Relaxed point defects in BaTi5O11 (P21/c)

Each is one defect in a periodic cell, named by the atoms that it adds and removes. Nearby atoms may have rearranged, and its site needn't be the most stable one. Unless it was free, the lattice is the bulk crystal's, which may come from another functional.

One interstitial Ba atom (Ba9O88Ti40, charge +2), loosely relaxed in r2SCAN:
137
Lattice="-6.4271 0 7.5809 -8.662 0 -7.5859 0 -14.092 0" pbc="T T T"
Ti -9.446 -2.237 -6.45
O -8.158 -0.94 -6.305
Ti -8.142 -9.687 -6.182
Ba -9.942 -12.934 -5.859
O -8.12 -5.888 -5.721
Ti -6.431 -7.259 -4.959
O -10.7 -1.39 -5.01
O -9.367 -10.439 -4.774
O -9.003 -3.313 -4.793
O -7.463 -12.962 -4.596
O -7.658 -8.545 -4.527
Ti -7.472 -4.431 -4.545
O -5.906 -1.125 -4.419
Ti -6.171 -11.771 -4.171
O -5.922 -5.714 -4.028
O -11.747 -3.49 -3.863
O -10.188 -8.236 -3.584
Ti -9.906 -2.197 -3.427
O -10.244 -12.81 -3.2
Ti -8.716 -9.61 -3.192
O -8.569 -5.654 -3.144
O -8.67 -0.964 -3.042
O -6.896 -3.641 -2.884
O -7.149 -10.66 -2.836
O -5.492 -12.594 -2.565
Ti -5.098 -4.658 -2.559
Ti -12.618 -4.601 -2.641
O -11.298 -5.905 -2.462
Ti -11.361 -11.62 -2.376
O -3.781 -5.95 -2.414
Ti -3.724 -11.631 -2.336
Ba -12.904 -8.288 -2.315
Ti -9.594 -6.883 -2.184
O -3.529 -1.26 -2.096
O -11.026 -1.145 -2.146
O -9.873 -10.376 -1.902
O -2.291 -10.383 -1.947
Ba -5.518 -8.183 -1.858
O -9.549 -3.324 -1.882
Ti -9.577 -13.852 -1.823
O -8.302 -8.323 -1.766
Ba -6.281 -1.104 -1.752
Ti -8.105 -4.5 -1.528
O -8.006 -12.999 -1.304
Ti -6.702 -11.728 -1.171
O -6.328 -5.533 -1.242
O -12.184 -3.388 -1.245
O -13.856 -5.757 -1.138
O -12.525 -10.697 -0.985
O -4.947 -10.68 -0.965
O -4.738 -3.569 -0.951
O -10.633 -7.949 -0.786
O -10.735 -12.66 -0.688
O -3.203 -12.671 -0.668
O -3.12 -8.025 -0.734
O -9.025 -5.851 -0.663
Ti -10.806 -2.208 -0.579
Ti -3.227 -2.366 -0.533
Ti -1.952 -9.341 -0.368
O -1.252 -5.962 -0.433
Ti -9.448 -9.198 -0.346
O -9.193 -1.135 -0.242
O -1.727 -1.146 -0.211
O -7.61 -10.465 -0.026
O -14.146 -8.575 0.017
O -7.442 -3.511 0.018
O -0.268 -10.803 0.07
Ba -11.408 -5.306 0.145
O -13.361 -12.842 0.191
O -5.847 -12.822 0.214
Ti -14.594 -6.78 0.204
Ti -5.679 -4.704 0.353
Ti -4.307 -11.66 0.53
Ti -11.835 -11.635 0.495
O -6.006 -8.165 0.664
O -11.848 -1.271 0.662
O -4.318 -1.322 0.681
O -4.431 -5.952 0.769
O -12.692 -7.141 0.905
O -10.111 -3.259 0.923
O -2.875 -10.376 0.973
O -10.388 -10.347 0.979
O -2.575 -3.312 0.958
Ti -8.35 -2.257 1.142
O -1.205 -8.434 1.225
O -8.748 -8.429 1.277
O -7.037 -0.982 1.291
Ti -6.958 -9.495 1.484
Ba -8.791 -12.908 1.739
O -13.009 -10.638 1.814
O -6.743 -5.701 1.753
Ti -13.015 -0.059 1.784
Ti -5.475 -0.089 1.8
O -5.506 -10.652 1.86
Ti -5.311 -7.109 2.026
O -12.676 -3.645 1.959
O -5.254 -3.589 1.952
O -11.534 -12.757 2.064
O -4.015 -12.769 2.09
Ba -2.14 -5.704 2.203
Ti -11.308 -2.388 2.343
Ti -3.732 -2.335 2.323
O -3.718 -8.005 2.497
Ba -9.214 -5.963 2.47
Ti -9.927 -9.37 2.616
Ti -2.394 -9.274 2.564
O -9.538 -1.421 2.571
O -7.912 -3.396 2.834
O -8.178 -10.355 2.858
O -11.211 -8.071 2.859
O -6.377 -13.001 3.004
O -6.408 -8.373 3.157
Ti -6.331 -4.494 3.212
O -4.806 -1.14 3.185
Ti -5.125 -11.768 3.411
O -4.867 -5.759 3.567
O -10.801 -10.628 3.738
O -3.313 -10.533 3.76
O -10.631 -3.439 3.832
O -8.97 -8.152 4.074
Ti -8.856 -2.288 4.149
O -9.156 -12.895 4.4
Ti -7.472 -9.414 4.371
O -7.521 -5.634 4.541
O -7.59 -1.07 4.591
O -6.031 -10.662 4.784
O -5.759 -3.672 4.833
O -4.371 -12.617 4.991
Ti -8.612 -6.909 5.59
Ti -8.491 -13.975 5.772
O -8.501 -3.42 5.755
O -7.205 -8.291 5.904
Ba -5.17 -1.139 5.853
Ti -6.979 -4.478 6.145
O -6.887 -13.11 6.222
Ti -5.645 -11.803 6.417
O -6.424 -3.375 7.52

One interstitial Ba atom (Ba9O88Ti40, charge +3, atomic moments summing to 0.9 μB), loosely relaxed in r2SCAN:
137
Lattice="-6.4271 0 7.5809 -8.662 0 -7.5859 0 -14.092 0" pbc="T T T"
Ti -9.445 -2.237 -6.456
O -8.156 -0.939 -6.304
Ti -8.15 -9.762 -6.105
Ba -9.944 -12.949 -5.851
O -6.576 -10.633 -5.75
O -8.053 -5.936 -5.792
Ti -6.491 -7.274 -5.025
O -10.699 -1.392 -5.016
O -9.334 -10.44 -4.763
O -9.018 -3.336 -4.807
O -7.454 -12.963 -4.591
O -7.613 -8.548 -4.465
Ti -7.486 -4.441 -4.546
O -5.904 -1.128 -4.426
Ti -6.156 -11.788 -4.154
O -5.956 -5.75 -4.07
O -11.745 -3.49 -3.86
O -4.382 -10.573 -3.81
O -10.172 -8.239 -3.576
Ti -9.91 -2.194 -3.43
O -10.237 -12.814 -3.188
Ti -8.707 -9.605 -3.121
O -8.59 -5.665 -3.146
O -8.67 -0.963 -3.046
O -6.903 -3.655 -2.903
O -7.15 -10.668 -2.819
Ti -12.614 -4.595 -2.65
O -5.475 -12.585 -2.555
Ti -5.121 -4.65 -2.573
Ti -11.352 -11.621 -2.374
Ba -12.878 -8.279 -2.358
O -3.805 -5.952 -2.432
O -11.323 -5.923 -2.434
Ti -3.711 -11.603 -2.319
Ti -9.62 -6.867 -2.157
O -11.024 -1.163 -2.143
O -3.527 -1.245 -2.103
O -9.86 -10.382 -1.875
O -2.264 -10.359 -1.933
Ba -5.527 -8.177 -1.878
O -9.544 -3.323 -1.898
Ti -9.57 -13.87 -1.816
Ba -6.278 -1.103 -1.761
O -8.305 -8.317 -1.74
Ti -8.12 -4.505 -1.52
O -8 -13.006 -1.294
Ti -6.702 -11.73 -1.154
O -6.342 -5.532 -1.249
O -12.179 -3.436 -1.223
O -13.924 -5.794 -1.139
O -12.497 -10.698 -0.982
O -4.942 -10.67 -0.95
O -4.741 -3.57 -0.973
O -10.635 -7.953 -0.765
O -10.725 -12.664 -0.677
O -3.189 -12.649 -0.66
O -3.125 -8.014 -0.732
O -9.088 -5.818 -0.646
Ti -10.801 -2.248 -0.575
Ti -3.228 -2.356 -0.539
Ti -1.956 -9.321 -0.362
O -1.316 -5.924 -0.429
Ti -9.451 -9.193 -0.306
O -9.195 -1.156 -0.242
O -1.727 -1.14 -0.217
O -14.082 -8.642 -0.054
O -7.607 -10.47 -0.004
O -7.443 -3.516 0.011
O -0.228 -10.76 0.08
Ti -14.727 -6.838 0.125
O -13.349 -12.832 0.197
O -5.833 -12.816 0.223
Ba -11.551 -5.38 0.22
Ti -5.677 -4.698 0.342
Ti -11.808 -11.64 0.493
Ti -4.297 -11.648 0.538
O -5.999 -8.163 0.664
O -12.815 -7.416 0.749
O -11.847 -1.287 0.656
O -4.321 -1.317 0.677
O -4.424 -5.943 0.762
O -10.126 -3.307 0.913
O -2.579 -3.307 0.948
O -2.845 -10.361 0.985
O -10.38 -10.342 1.009
Ti -8.35 -2.26 1.139
O -1.127 -8.408 1.21
O -8.73 -8.421 1.29
O -7.039 -0.985 1.291
Ti -6.952 -9.485 1.493
O -6.734 -5.699 1.747
Ba -8.785 -12.903 1.75
Ti -13.009 -0.062 1.781
Ti -5.477 -0.087 1.795
O -5.491 -10.639 1.87
O -5.253 -3.585 1.945
Ti -5.302 -7.095 2.012
O -12.7 -3.641 1.96
O -11.524 -12.75 2.077
O -4.011 -12.76 2.099
Ba -2.126 -5.689 2.21
Ti -11.315 -2.396 2.33
Ti -3.735 -2.332 2.316
Ba -9.209 -5.93 2.442
O -3.69 -7.998 2.473
Ti -9.932 -9.339 2.641
Ti -2.38 -9.262 2.571
O -9.548 -1.43 2.553
O -11.21 -8.008 2.748
O -7.908 -3.389 2.833
O -8.163 -10.328 2.887
O -6.375 -12.993 3.005
O -6.391 -8.357 3.17
Ti -6.33 -4.491 3.208
O -4.803 -1.135 3.18
Ti -5.126 -11.764 3.402
O -4.862 -5.758 3.561
O -3.28 -10.517 3.761
O -10.642 -3.446 3.823
O -8.97 -8.141 4.098
Ti -8.861 -2.272 4.142
O -9.152 -12.866 4.409
Ti -7.447 -9.394 4.381
O -7.532 -5.624 4.54
O -7.595 -1.052 4.581
O -6.015 -10.643 4.792
O -5.753 -3.675 4.835
O -4.367 -12.607 4.996
Ti -8.646 -6.879 5.58
O -8.506 -3.404 5.744
Ti -8.487 -13.963 5.77
Ba -5.164 -1.141 5.853
O -7.168 -8.242 5.964
Ti -6.994 -4.457 6.137
O -6.879 -13.09 6.233
Ti -5.615 -11.806 6.406
O -6.418 -3.369 7.511

One interstitial Ti atom (Ba8O88Ti41, charge +4), loosely relaxed in r2SCAN:
137
Lattice="-6.4271 0 7.5809 -8.662 0 -7.5859 0 -14.092 0" pbc="T T T"
O -8.61 -3.562 -7.535
Ti -9.477 -2.298 -6.376
O -8.185 -1.011 -6.278
Ti -8.051 -9.518 -6.155
Ba -9.91 -12.945 -5.825
O -7.884 -5.76 -5.846
O -6.582 -10.674 -5.74
Ti -6.432 -7.163 -5.591
O -6.414 -3.642 -5.615
O -10.737 -1.466 -5.014
O -9.241 -10.386 -4.724
O -9.067 -3.395 -4.727
O -7.485 -13.02 -4.586
O -7.508 -8.403 -4.455
O -5.937 -1.165 -4.404
Ti -7.589 -4.603 -4.345
Ti -6.212 -11.813 -4.189
O -6.036 -5.82 -3.985
O -11.855 -3.492 -3.751
O -4.301 -3.534 -3.745
O -10.093 -8.207 -3.547
Ti -10.027 -2.244 -3.413
Ti -8.549 -9.452 -3.263
O -10.265 -12.901 -3.165
O -8.69 -5.638 -3.08
O -8.74 -1.066 -2.99
O -7.11 -10.657 -2.826
O -6.933 -3.731 -2.735
O -5.484 -12.613 -2.585
Ti -5.154 -4.776 -2.618
Ti -12.717 -4.708 -2.57
O -3.853 -6.05 -2.467
O -11.415 -6.017 -2.513
Ti -3.724 -11.647 -2.354
Ti -11.269 -11.625 -2.346
Ba -5.382 -8.352 -2.248
Ti -9.862 -6.933 -2.126
O -11.095 -1.257 -2.073
O -3.538 -1.29 -2.081
O -9.755 -10.397 -1.968
Ba -13.138 -8.215 -2.015
Ti -9.615 -13.951 -1.77
Ti -2.064 -13.975 -1.796
O -9.667 -3.416 -1.837
Ba -6.282 -1.144 -1.747
O -8.173 -8.216 -1.585
Ti -8.216 -4.474 -1.484
O -8.016 -13.071 -1.308
Ti -6.71 -11.797 -1.191
O -13.933 -5.565 -1.233
O -6.47 -5.793 -1.095
O -12.479 -10.704 -0.984
O -4.921 -10.728 -0.966
O -4.762 -3.706 -0.964
O -12.304 -3.627 -0.985
O -10.657 -8.097 -0.852
O -3.119 -8.119 -0.778
O -10.728 -12.675 -0.666
O -3.192 -12.719 -0.688
O -1.589 -5.882 -0.611
O -9.036 -5.938 -0.513
Ti -10.815 -2.377 -0.505
Ti -3.216 -2.421 -0.52
Ti -9.466 -9.389 -0.407
Ti -1.869 -9.354 -0.381
O -9.26 -1.22 -0.202
O -1.714 -1.237 -0.199
O -7.615 -10.542 -0.027
O -0.054 -10.531 -0.047
Ti -7.536 -7.021 0.039
O -7.471 -3.552 0.021
O -13.374 -12.852 0.196
O -5.828 -12.872 0.198
Ti -13.223 -4.736 0.376
Ti -5.622 -4.682 0.391
Ti -11.866 -11.658 0.52
Ti -4.274 -11.714 0.504
O -6.05 -8.157 0.505
O -13.505 -8.212 0.608
O -11.898 -1.37 0.682
O -4.361 -1.416 0.663
O -11.974 -5.973 0.772
O -4.447 -5.987 0.855
O -2.784 -10.464 0.983
O -10.326 -10.38 0.959
O -10.168 -3.363 0.962
O -2.611 -3.386 0.982
O -8.616 -8.292 1.088
O -1.156 -8.524 1.225
Ti -8.377 -2.296 1.187
O -7.073 -1.021 1.305
Ti -6.878 -9.621 1.473
O -6.952 -5.891 1.557
Ba -8.806 -12.945 1.74
O -5.424 -10.676 1.833
Ti -13.024 -0.111 1.783
Ti -5.474 -0.138 1.768
Ba -1.95 -5.878 2.013
O -5.345 -3.693 1.965
O -11.55 -12.799 2.076
O -3.994 -12.835 2.069
Ti -5.209 -7.172 2.125
Ba -9.726 -5.732 2.258
Ti -3.819 -2.467 2.344
Ti -11.364 -2.438 2.354
O -3.668 -8.075 2.509
O -11.239 -8.039 2.463
Ti -2.353 -9.395 2.572
Ti -9.943 -9.319 2.614
O -9.606 -1.478 2.581
O -8.16 -10.357 2.729
O -7.984 -3.437 2.822
O -6.349 -13.025 2.986
O -6.398 -8.454 3.075
O -4.824 -1.19 3.162
Ti -6.532 -4.62 3.281
Ti -5.063 -11.844 3.412
O -5.004 -5.882 3.539
O -10.792 -10.554 3.743
O -3.237 -10.602 3.745
O -9.053 -8.268 3.98
Ti -8.88 -2.28 4.186
Ti -7.498 -9.484 4.336
O -9.153 -12.921 4.397
O -7.582 -5.686 4.454
O -7.606 -1.072 4.579
O -6.024 -10.696 4.723
O -5.852 -3.696 4.724
O -4.354 -12.626 5.011
O -8.676 -10.448 5.609
Ti -8.66 -6.933 5.581
O -8.507 -3.416 5.737
O -7.206 -8.33 5.842
Ba -5.18 -1.145 5.821
Ti -7.045 -4.579 6.157
O -6.905 -13.08 6.273
Ti -5.61 -11.794 6.376

One interstitial Ti atom (Ba8O88Ti41, charge +3, atomic moments summing to 0.9 μB), loosely relaxed in r2SCAN:
137
Lattice="-6.4271 0 7.5809 -8.662 0 -7.5859 0 -14.092 0" pbc="T T T"
Ti -9.474 -2.298 -6.381
O -8.18 -1.01 -6.278
Ti -8.054 -9.515 -6.147
O -7.883 -5.758 -5.855
Ba -9.908 -12.941 -5.827
O -6.587 -10.676 -5.74
Ti -6.433 -7.164 -5.586
O -10.731 -1.46 -5.015
O -9.252 -10.387 -4.727
O -9.066 -3.391 -4.734
O -7.48 -13.02 -4.585
O -7.518 -8.404 -4.46
O -5.932 -1.169 -4.403
Ti -7.584 -4.603 -4.34
Ti -6.209 -11.807 -4.185
O -6.04 -5.819 -3.988
O -11.846 -3.486 -3.75
O -4.296 -3.528 -3.743
O -10.107 -8.211 -3.551
Ti -10.026 -2.246 -3.415
Ti -8.571 -9.448 -3.253
O -10.268 -12.906 -3.167
O -8.687 -5.636 -3.099
O -8.74 -1.064 -2.989
O -7.117 -10.659 -2.827
O -6.929 -3.71 -2.757
O -5.487 -12.615 -2.586
Ti -5.159 -4.78 -2.603
Ti -12.723 -4.702 -2.57
O -11.414 -6.014 -2.511
O -3.849 -6.049 -2.471
Ti -3.729 -11.636 -2.361
Ti -11.269 -11.627 -2.347
Ba -5.396 -8.34 -2.235
Ti -9.864 -6.928 -2.119
O -11.097 -1.257 -2.073
O -3.541 -1.288 -2.08
O -2.254 -10.45 -1.96
O -9.768 -10.412 -1.965
Ba -13.139 -8.211 -2.021
Ti -9.617 -13.954 -1.768
Ti -2.074 -13.976 -1.793
O -9.662 -3.41 -1.841
Ba -6.282 -1.144 -1.746
O -8.201 -8.241 -1.613
Ti -8.205 -4.476 -1.489
O -8.02 -13.073 -1.307
Ti -6.718 -11.79 -1.194
O -13.929 -5.569 -1.23
O -6.443 -5.73 -1.133
O -12.485 -10.709 -0.985
O -4.93 -10.726 -0.968
O -4.75 -3.689 -0.962
O -12.301 -3.627 -0.983
O -10.663 -8.098 -0.845
O -3.124 -8.115 -0.78
O -10.736 -12.683 -0.667
O -3.197 -12.72 -0.686
O -1.586 -5.877 -0.611
O -9.052 -5.914 -0.548
Ti -10.81 -2.378 -0.506
Ti -3.22 -2.425 -0.524
Ti -9.467 -9.388 -0.396
Ti -1.872 -9.348 -0.384
O -9.26 -1.218 -0.202
O -1.711 -1.235 -0.201
O -7.617 -10.549 -0.029
O -0.057 -10.535 -0.042
Ti -7.544 -7.041 0.004
O -15.033 -3.556 0.038
O -7.471 -3.541 0.025
O -13.379 -12.856 0.198
O -5.83 -12.872 0.199
Ti -13.218 -4.742 0.38
Ti -5.623 -4.698 0.391
Ti -11.868 -11.661 0.521
Ti -4.28 -11.712 0.504
O -6.038 -8.177 0.545
O -13.505 -8.214 0.608
O -11.893 -1.37 0.682
O -4.353 -1.408 0.664
O -11.967 -5.975 0.777
O -4.429 -5.99 0.842
O -2.789 -10.464 0.98
O -10.34 -10.4 0.958
O -10.16 -3.363 0.964
O -2.605 -3.381 0.982
O -8.646 -8.358 1.129
O -1.161 -8.521 1.226
Ti -8.371 -2.301 1.191
O -7.071 -1.017 1.304
Ti -6.885 -9.615 1.484
O -6.894 -5.852 1.607
Ba -8.808 -12.945 1.742
O -5.428 -10.681 1.838
Ti -13.017 -0.113 1.787
Ti -5.473 -0.135 1.766
Ba -1.951 -5.879 2.018
O -5.324 -3.678 1.962
O -12.837 -3.639 1.957
O -11.549 -12.802 2.076
O -3.993 -12.833 2.07
Ti -5.222 -7.164 2.114
Ba -9.697 -5.746 2.234
Ti -3.82 -2.463 2.345
Ti -11.359 -2.451 2.36
O -3.675 -8.076 2.507
O -11.241 -8.041 2.467
Ti -2.364 -9.39 2.568
Ti -9.932 -9.312 2.6
O -9.604 -1.476 2.583
O -8.162 -10.38 2.753
O -7.973 -3.431 2.823
O -6.35 -13.026 2.986
O -6.403 -8.455 3.097
O -4.821 -1.185 3.164
Ti -6.516 -4.641 3.251
Ti -5.064 -11.843 3.414
O -4.985 -5.879 3.547
O -10.795 -10.56 3.741
O -3.245 -10.605 3.746
O -9.05 -8.27 3.984
Ti -8.881 -2.285 4.182
Ti -7.503 -9.485 4.334
O -9.158 -12.92 4.398
O -7.572 -5.686 4.457
O -7.61 -1.071 4.581
O -6.024 -10.7 4.73
O -5.84 -3.702 4.722
O -4.36 -12.631 5.012
Ti -8.657 -6.926 5.581
O -8.503 -3.415 5.737
Ba -5.183 -1.15 5.824
O -7.208 -8.332 5.852
Ti -7.038 -4.578 6.142
O -6.91 -13.081 6.274
Ti -5.615 -11.795 6.378

O in place of one Ba atom (Ba7O89Ti40, charge +2), relaxed in r2SCAN:
136
Lattice="-6.4271 0 7.5809 -8.662 0 -7.5859 0 -14.092 0" pbc="T T T"
Ti -9.519 -2.184 -6.425
O -8.141 -1.006 -6.344
Ti -8.134 -9.485 -6.184
O -7.881 -5.757 -5.877
O -6.635 -10.712 -5.728
Ti -6.418 -7.163 -5.58
O -10.71 -1.457 -5.029
O -9.292 -10.373 -4.79
O -9.049 -3.368 -4.753
O -9.25 -12.759 -4.481
O -7.531 -8.414 -4.473
O -5.98 -1.109 -4.508
O -8.028 -13.1 -4.287
Ti -7.59 -4.573 -4.344
Ti -5.941 -11.545 -4.068
O -6.03 -5.81 -4.019
O -4.408 -10.569 -3.808
O -11.803 -3.477 -3.753
O -4.306 -3.451 -3.759
O -10.164 -8.253 -3.605
Ti -10.017 -2.255 -3.48
O -9.998 -12.87 -3.384
Ti -8.626 -9.426 -3.297
O -8.66 -5.663 -3.13
O -8.732 -1.033 -2.968
O -7.143 -10.696 -2.874
O -6.93 -3.67 -2.826
O -5.521 -12.651 -2.633
Ti -12.714 -4.763 -2.638
Ti -5.166 -4.774 -2.633
O -11.388 -6.024 -2.494
O -3.833 -6.019 -2.528
Ti -11.405 -11.515 -2.258
Ti -3.644 -11.657 -2.246
O -11.073 -1.274 -2.081
O -3.554 -1.292 -2.083
O -9.812 -10.48 -2.004
O -2.246 -10.446 -1.959
Ba -13.146 -8.161 -2.049
Ba -5.562 -8.195 -2.021
Ti -9.801 -6.923 -2.04
O -9.597 -3.397 -1.87
Ba -6.249 -1.191 -1.787
Ti -2.076 -14.017 -1.741
O -8.33 -8.339 -1.72
Ti -9.571 -14.09 -1.557
Ti -8.102 -4.628 -1.461
O -8.018 -13.101 -1.27
O -13.926 -5.572 -1.236
O -6.381 -5.604 -1.238
Ti -6.67 -11.833 -1.141
O -4.938 -10.772 -0.97
O -12.463 -10.664 -0.994
O -4.747 -3.66 -0.969
O -12.29 -3.635 -0.977
O -10.786 -12.734 -0.85
O -10.686 -8.141 -0.826
O -3.14 -8.078 -0.823
O -3.213 -12.729 -0.695
O -9.147 -5.877 -0.637
O -1.585 -5.856 -0.63
Ti -10.77 -2.577 -0.639
Ti -3.259 -2.496 -0.554
Ti -9.431 -9.367 -0.428
Ti -1.89 -9.293 -0.407
O -1.702 -1.26 -0.268
O -9.257 -1.201 -0.194
O -7.604 -10.559 -0.06
O -7.499 -3.577 0.037
O -15.04 -3.535 0.033
O -13.353 -12.856 0.156
O -5.82 -12.9 0.193
Ti -13.235 -4.763 0.383
Ti -5.662 -4.773 0.383
Ti -4.196 -11.686 0.593
Ti -11.907 -11.6 0.623
O -13.498 -8.224 0.61
O -5.952 -8.245 0.606
O -11.881 -1.354 0.585
O -4.341 -1.404 0.648
O -11.961 -5.985 0.773
O -4.405 -6.005 0.777
O -10.363 -10.505 0.936
O -2.855 -10.37 0.925
O -10.159 -3.355 0.958
O -2.599 -3.377 0.966
O -8.725 -8.516 1.184
O -1.163 -8.484 1.197
Ti -8.329 -2.336 1.23
O -7.062 -1.034 1.281
Ti -6.923 -9.556 1.428
Ti -12.942 -0.218 1.512
O -6.757 -5.781 1.705
Ti -5.435 -0.146 1.734
Ba -8.781 -12.949 1.82
O -5.474 -10.716 1.834
O -5.283 -3.659 1.934
O -12.82 -3.628 1.924
Ti -5.297 -7.187 1.99
Ba -9.523 -5.856 2.012
Ba -1.964 -5.877 2.032
O -11.686 -12.796 2.115
O -4.015 -12.831 2.078
Ti -3.82 -2.484 2.318
Ti -11.359 -2.444 2.344
O -11.245 -8.066 2.458
O -3.705 -8.06 2.498
Ti -2.412 -9.362 2.587
Ti -9.859 -9.25 2.563
O -9.601 -1.461 2.55
O -8.163 -10.424 2.803
O -7.96 -3.413 2.817
O -6.363 -13.068 2.987
O -6.424 -8.441 3.1
O -4.804 -1.188 3.143
Ti -6.469 -4.634 3.258
Ti -5.108 -11.852 3.388
O -4.913 -5.822 3.576
O -3.281 -10.596 3.746
O -9.055 -8.271 3.963
Ti -8.906 -2.278 4.174
Ti -7.473 -9.486 4.303
O -9.177 -12.941 4.423
O -7.544 -5.674 4.437
O -7.632 -1.07 4.565
O -6.024 -10.703 4.734
O -5.816 -3.67 4.748
O -4.352 -12.629 5.001
Ti -8.649 -6.882 5.548
O -8.515 -3.421 5.706
O -7.221 -8.306 5.827
Ba -5.172 -1.169 5.753
O -6.898 -13.094 6.185
Ti -7.006 -4.541 6.154
Ti -5.673 -11.817 6.388
O -6.464 -10.473 7.471

O in place of one Ba atom (Ba7O89Ti40, charge -2), loosely relaxed in r2SCAN:
136
Lattice="-6.4271 0 7.5809 -8.662 0 -7.5859 0 -14.092 0" pbc="T T T"
O -8.692 -3.643 -7.496
O -7.857 -1.323 -6.773
Ti -9.592 -2.187 -6.362
Ti -8.084 -9.545 -6.136
O -8.691 -0.446 -5.944
O -7.897 -5.762 -5.84
O -6.586 -10.661 -5.741
Ti -6.718 0 -5.733
Ti -6.457 -7.173 -5.557
O -10.81 -1.509 -4.958
O -9.281 -10.374 -4.763
O -9.045 -3.335 -4.75
O -7.535 -8.407 -4.45
O -7.434 -12.958 -4.437
O -6.037 -1.168 -4.436
Ti -7.589 -4.569 -4.328
Ti -6.187 -11.725 -4.151
O -6.046 -5.797 -3.996
O -11.853 -3.514 -3.741
O -4.305 -3.464 -3.749
O -10.165 -8.246 -3.58
Ti -10.015 -2.265 -3.386
Ti -8.63 -9.493 -3.254
O -10.269 -12.909 -3.166
O -8.682 -5.651 -3.128
O -8.728 -1.073 -2.969
O -7.1 -10.628 -2.802
O -6.941 -3.657 -2.806
O -5.472 -12.613 -2.556
Ti -12.725 -4.774 -2.598
Ti -5.17 -4.752 -2.614
O -11.403 -6.035 -2.475
O -3.857 -6.028 -2.513
Ti -11.281 -11.64 -2.389
Ti -3.731 -11.636 -2.337
O -11.087 -1.261 -2.063
O -3.576 -1.287 -2.075
O -9.8 -10.441 -1.951
Ba -13.126 -8.232 -2.032
Ba -5.573 -8.21 -2.023
Ti -9.792 -6.928 -2.039
O -2.249 -10.444 -1.946
Ti -9.61 -13.933 -1.804
O -9.63 -3.411 -1.849
Ba -6.309 -1.146 -1.754
Ti -2.061 -13.965 -1.735
O -8.332 -8.31 -1.709
Ti -8.169 -4.568 -1.449
O -8.013 -13.06 -1.293
Ti -6.664 -11.801 -1.152
O -13.941 -5.595 -1.22
O -6.392 -5.598 -1.227
O -12.491 -10.716 -0.981
O -4.912 -10.735 -0.939
O -4.745 -3.659 -0.949
O -12.315 -3.619 -0.947
O -10.688 -8.107 -0.798
O -3.144 -8.097 -0.821
O -10.746 -12.706 -0.666
O -3.208 -12.729 -0.692
O -9.144 -5.874 -0.625
O -1.617 -5.883 -0.633
Ti -3.275 -2.442 -0.556
Ti -10.817 -2.413 -0.502
Ti -9.421 -9.325 -0.384
Ti -1.875 -9.3 -0.381
O -1.721 -1.267 -0.257
O -9.218 -1.242 -0.21
O -7.597 -10.532 -0.039
O -7.492 -3.565 0.045
O -5.815 -12.881 0.206
O -13.385 -12.848 0.196
Ti -5.687 -4.791 0.379
Ti -13.248 -4.747 0.379
Ti -11.832 -11.659 0.509
Ti -4.166 -11.702 0.567
O -13.522 -8.211 0.627
O -5.943 -8.224 0.628
O -4.367 -1.396 0.652
O -11.775 -1.346 0.695
O -11.988 -5.974 0.796
O -4.411 -5.992 0.808
O -2.844 -10.375 0.947
O -10.351 -10.454 0.954
O -10.151 -3.384 0.979
O -2.59 -3.355 0.981
O -8.715 -8.499 1.219
O -1.17 -8.481 1.212
Ti -8.388 -2.281 1.172
O -7.073 -1.009 1.305
Ti -6.918 -9.534 1.454
O -6.774 -5.784 1.719
Ti -5.458 -0.115 1.74
Ba -8.812 -12.94 1.761
O -5.474 -10.7 1.846
O -5.308 -3.668 1.943
O -12.837 -3.632 1.94
Ti -5.294 -7.186 2.046
Ba -9.547 -5.868 2.028
Ba -1.969 -5.877 2.027
O -11.591 -12.819 2.07
O -4.027 -12.824 2.094
Ti -3.832 -2.481 2.347
Ti -11.386 -2.41 2.324
O -11.258 -8.051 2.483
O -3.691 -8.046 2.512
Ti -2.377 -9.359 2.602
Ti -9.927 -9.304 2.592
O -9.613 -1.446 2.571
O -8.159 -10.426 2.809
O -7.972 -3.414 2.836
O -6.375 -13.043 2.996
O -6.422 -8.429 3.119
O -4.844 -1.189 3.138
Ti -6.488 -4.61 3.256
Ti -5.112 -11.824 3.4
O -4.937 -5.831 3.599
O -10.799 -10.595 3.749
O -3.291 -10.561 3.762
O -9.063 -8.273 3.979
Ti -8.907 -2.29 4.167
Ti -7.513 -9.514 4.333
O -9.165 -12.931 4.418
O -7.574 -5.684 4.433
O -7.644 -1.078 4.584
O -6.024 -10.679 4.741
O -5.839 -3.677 4.772
O -4.372 -12.622 5.008
Ti -8.668 -6.909 5.528
O -8.533 -3.424 5.719
Ba -5.164 -1.125 5.71
O -7.219 -8.303 5.836
O -6.889 -13.084 6.177
Ti -7.036 -4.557 6.165
Ti -5.615 -11.804 6.436
O -6.468 -10.46 7.484
